Relaxed crystal structures

Rh2Be (I4/mmm), relaxed in r2SCAN:
{"group": "I4/mmm", "cell": {"a": 2.745, "c": 9.292}, "sites": [["Rh", "4e", 0, 0, 0.353], ["Be", "2a", 0, 0, 0]]}

Rh2Be (I4/mcm), relaxed in PBEsol:
{"group": "I4/mcm", "cell": {"a": 5.449, "c": 4.649}, "sites": [["Rh", "8h", 0.164, 0.664, 0], ["Be", "4a", 0, 0, 0.25]]}

RhBe2 (I4/mmm), relaxed in PBEsol:
{"group": "I4/mmm", "cell": {"a": 2.812, "c": 7.39}, "sites": [["Rh", "2a", 0, 0, 0], ["Be", "4e", 0, 0, 0.334]]}

Rh3Be (P4/mmm), relaxed in r2SCAN:
{"group": "P4/mmm", "cell": {"a": 2.722, "c": 6.576}, "sites": [["Be", "1a", 0, 0, 0], ["Rh", "2h", 0.5, 0.5, 0.2117], ["Rh", "1b", 0, 0, 0.5]]}

Rh3Be2 (I4/mmm), relaxed in r2SCAN:
{"group": "I4/mmm", "cell": {"a": 2.756, "c": 14.782}, "sites": [["Rh", "2a", 0, 0, 0], ["Rh", "4e", 0, 0, 0.186], ["Be", "4e", 0, 0, 0.4083]]}

RhBe3 (Pmmn), relaxed in PBEsol:
{"group": "Pmmn", "origin": 2, "cell": {"a": 3.703, "b": 4.642, "c": 4.29}, "sites": [["Rh", "2a", 0.25, 0.25, 0.3514], ["Be", "2b", 0.25, 0.75, 0.3156], ["Be", "4e", 0.25, 0.0063, 0.849]]}

RhBe6 (P-6m2), relaxed in r2SCAN:
{"group": "P-6m2", "cell": {"a": 4.085, "c": 4.23}, "sites": [["Rh", "1d", "1/3", "2/3", 0.5], ["Be", "1f", "2/3", "1/3", 0.5], ["Be", "2g", 0, 0, 0.2528], ["Be", "3j", 0.4977, 0.5023, 0]]}

RhBe2 (Fd-3m), relaxed in r2SCAN:
{"group": "Fd-3m", "origin": 2, "cell": {"a": 6.121}, "sites": [["Rh", "8a", 0.125, 0.125, 0.125], ["Be", "16d", 0.5, 0.5, 0.5]]}

RhBe2 (Fd-3m), relaxed in PBEsol:
{"group": "Fd-3m", "origin": 2, "cell": {"a": 6.092}, "sites": [["Rh", "8a", 0.125, 0.125, 0.125], ["Be", "16d", 0.5, 0.5, 0.5]]}

RhBe3 (I4/mmm), relaxed in r2SCAN:
{"group": "I4/mmm", "cell": {"a": 3.232, "c": 7.274}, "sites": [["Rh", "2a", 0, 0, 0], ["Be", "2b", 0, 0, 0.5], ["Be", "4d", 0, 0.5, 0.25]]}

RhBe3 (P63/mmc), relaxed in PBEsol:
{"group": "P6_3/mmc", "cell": {"a": 4.786, "c": 3.726}, "sites": [["Rh", "2c", "1/3", "2/3", 0.25], ["Be", "6h", 0.8394, 0.6788, 0.25]]}

RhBe3 (P-3m1), relaxed in r2SCAN:
{"group": "P-3m1", "cell": {"a": 4.772, "c": 3.809}, "sites": [["Rh", "2d", "1/3", "2/3", 0.2878], ["Be", "6i", 0.8377, 0.1623, 0.2333]]}

RhBe3 (Pm-3n), relaxed in r2SCAN:
{"group": "Pm-3n", "cell": {"a": 4.269}, "sites": [["Rh", "2a", 0, 0, 0], ["Be", "6c", 0.25, 0, 0.5]]}
